Relaxed structures: GaAs0.5Sb0.5/In0.125Al0.875As on In0.15Ga0.85As(001)

Each layer is strained to the substrate's lattice, and an alloy is one quasirandom cell.

Bulk GaAs0.5Sb0.5, strained in its (001) plane (8 As, 16 Ga and 8 Sb atoms), relaxed in r2SCAN+rVV10:
32
Lattice="8.0836 0 0 0 8.0836 0 0 0 12.034" pbc="T T T"
Ga 7.978 3.936 0.749
Ga 8.077 0.091 0.856
Ga 4.162 4.044 0.861
Ga 4.039 0.005 0.965
As 1.983 0.039 2.313
As 6.093 0.027 2.31
Sb 1.994 4.02 2.298
As 6.107 4.008 2.312
Ga 6.157 6.064 3.666
Ga 6.072 2.012 3.762
Ga 1.913 6.172 3.761
Ga 2.02 1.928 3.854
As 4.075 1.976 5.209
As 8.057 1.99 5.212
Sb 4.065 6.09 5.222
As 8.045 6.101 5.208
Ga 8.079 4.045 6.555
Ga 7.993 0.006 6.665
Ga 4.039 3.922 6.659
Ga 4.147 0.104 6.771
Sb 1.995 0.035 8.235
As 6.105 0.047 8.214
Sb 1.983 3.999 8.223
Sb 6.093 4.013 8.218
Ga 6.065 6.179 9.658
Ga 6.162 1.921 9.778
Ga 2.028 6.055 9.779
Ga 1.905 2.019 9.898
Sb 4.071 1.99 11.337
As 8.036 1.979 11.341
Sb 4.085 6.1 11.333
Sb 8.048 6.089 11.322

Bulk In0.125Al0.875As, strained in its (001) plane (In0.125Al0.875As), relaxed in r2SCAN+rVV10:
{"group": "C2", "cell": {"a": 11.432, "b": 11.432, "c": 11.431, "beta": 90.0}, "sites": [["Al", "4c", 0.1232, 0.3749, 0.8729], ["Al", "4c", 0.1233, 0.3752, 0.377], ["Al", "4c", 0.1247, 0.623, 0.6226], ["Al", "4c", 0.1248, 0.1269, 0.1272], ["Al", "4c", 0.1251, 0.1269, 0.6232], ["Al", "4c", 0.1254, 0.623, 0.127], ["Al", "4c", 0.1269, 0.8748, 0.3771], ["As", "2a", 0, 0.2501, 0], ["As", "2a", 0, 0.738, 0], ["As", "2b", 0, 0.2515, 0.5], ["As", "2b", 0, 0.7499, 0.5], ["As", "4c", 0.0008, 0.4992, 0.252], ["As", "4c", 0.006, 0.006, 0.2576], ["As", "4c", 0.2435, 0.2444, 0.2596], ["As", "4c", 0.244, 0.5063, 0.9923], ["As", "4c", 0.2494, 0.4993, 0.498], ["As", "4c", 0.2499, 0.2499, 0.7499], ["In", "4c", 0.1271, 0.8755, 0.8729]]}

A superlattice of the two layers (20 Al, 38 As, 24 Ga, 4 In and 10 Sb atoms), relaxed in r2SCAN:
96
Lattice="8.0836 0 0 0 8.0836 0 0 0 35.2132" pbc="T T T"
Ga 0.011 0.001 0.826
Ga 8.032 4.039 0.768
Ga 4.103 4.069 0.851
Ga 4.03 8.064 0.87
As 6.079 0.009 2.247
As 6.094 4.028 2.26
As 2 8.081 2.288
Sb 1.997 4.056 2.358
Ga 6.126 6.066 3.645
Ga 6.072 2.011 3.703
Ga 2.016 1.907 3.824
Ga 1.925 6.191 3.81
As 4.08 1.967 5.183
As 8.048 1.984 5.183
As 8.021 6.106 5.198
Sb 4.074 6.09 5.254
Ga 8.073 4.041 6.543
Ga 7.988 0.009 6.657
Ga 4.042 3.903 6.661
Ga 4.153 0.114 6.779
Sb 1.99 0.037 8.234
As 6.111 0.054 8.216
Sb 1.978 3.994 8.223
Sb 6.096 4.009 8.225
Ga 6.068 6.187 9.661
Ga 6.165 1.917 9.785
Ga 2.026 6.057 9.786
Ga 1.897 2.015 9.909
Sb 4.074 1.974 11.339
Sb 4.09 6.117 11.342
Sb 8.045 6.093 11.342
As 8.029 1.968 11.357
Ga 7.966 3.928 12.794
Ga 8.077 0.094 12.932
Ga 4.184 4.04 12.871
Ga 4.041 0.011 13.041
Sb 2.016 4.003 14.285
As 6.095 0.033 14.407
As 1.983 0.057 14.398
As 6.093 4.001 14.366
Ga 6.147 6.046 15.744
Ga 1.92 6.126 15.758
Ga 2.043 1.98 15.924
Ga 6.056 2.029 15.867
As 0.002 5.977 17.224
As 8.079 2.104 17.272
Sb 4.026 6.074 17.267
As 4.06 2.008 17.36
Al 0.022 4.055 18.744
Al 4.02 3.972 18.827
In 0.005 8.066 18.772
Al 4.036 0.068 18.855
As 6.083 4.133 20.153
As 2.095 0.015 20.345
As 2 4.029 20.252
As 5.984 7.998 20.282
Al 2.015 2.039 21.729
In 6.075 2.055 21.731
Al 2.034 6.046 21.702
Al 6.051 6.036 21.707
As 4.042 6.046 23.137
As 0.002 6.058 23.12
As 0.101 2.024 23.242
As 3.946 2.032 23.223
Al 0.016 4.066 24.588
Al 4.029 4.057 24.577
Al 0.013 8.059 24.586
Al 4.029 8.065 24.575
As 6.051 4.044 25.969
As 2.036 4.055 25.99
As 2.024 8.071 26.01
As 6.06 8.081 25.989
Al 2.038 2.036 27.397
Al 6.047 2.034 27.399
Al 2.037 6.049 27.397
Al 6.045 6.05 27.399
As 0.011 5.966 28.748
As 0.004 2.119 28.769
As 4.026 6.061 28.827
As 4.039 2.023 28.852
Al 0.019 4.056 30.267
Al 4.027 4.059 30.263
In 0.036 8.073 30.268
Al 4.016 8.067 30.254
As 6.062 4.142 31.635
As 2.027 4.045 31.727
As 5.961 7.978 31.693
As 2.133 0 31.822
Al 2.05 2.043 33.187
In 6.025 2.024 33.153
Al 2.041 6.043 33.195
Al 6.047 6.058 33.168
As 0.077 2.007 34.625
As 4.057 6.057 34.621
As 8.073 6.075 34.577
As 3.955 2.032 34.717
